Relaxed surfaces of MgZr3N4 (Pm-3m)

Miller indices refer to the conventional cell with roughly a = 4.5 Å. A slab's termination, or an adsorbate's site, needn't be the most stable one. Unless it was free, the lattice is the bulk crystal's, which may come from another functional.

A (210) slab (6 Mg, 24 N and 18 Zr atoms), relaxed in r2SCAN with the first 16 atoms held:
48
Lattice="4.538 0 0 0 10.1473 0 0 0 26.1621" pbc="T T F"
N 0 3.044 11.559
Zr 2.269 3.044 11.559
Mg 0 8.118 11.559
N 2.269 8.118 11.559
Zr 0 1.015 12.574
N 2.269 1.015 12.574
N 0 6.088 12.574
Zr 2.269 6.088 12.574
Mg 0 4.059 13.588
N 2.269 4.059 13.588
N 0 9.133 13.588
Zr 2.269 9.133 13.588
N 0 2.029 14.603
Zr 2.269 2.029 14.603
Zr 0 7.103 14.603
N 2.269 7.103 14.603
N 0 0.875 7.484
Zr 2.269 0.921 7.632
Mg 0 5.915 7.628
N 2.269 5.986 7.607
N 2.269 9.202 8.514
N 0 4.088 8.577
Zr 2.269 4.142 8.555
Zr 0 9.235 8.67
Mg 0 2.119 9.362
Zr 2.269 7.154 9.392
N 2.269 2.01 9.479
N 0 7.121 9.475
N 2.269 5.082 10.51
Zr 2.269 0.025 10.579
Zr 0 5.056 10.567
N 0 10.138 10.572
Mg 0 0.008 15.548
Zr 2.269 5.047 15.569
N 0 5.051 15.58
N 2.269 10.133 15.625
Zr 0 3.015 16.723
N 2.269 3.072 16.678
Zr 2.269 8.038 16.727
N 0 8.067 16.731
Zr 2.269 0.931 17.526
Mg 0 5.99 17.539
N 0 0.922 17.573
N 2.269 6.032 17.587
Zr 2.269 4.232 18.525
Zr 0 9.253 18.489
N 0 4.195 18.631
N 2.269 9.243 18.663
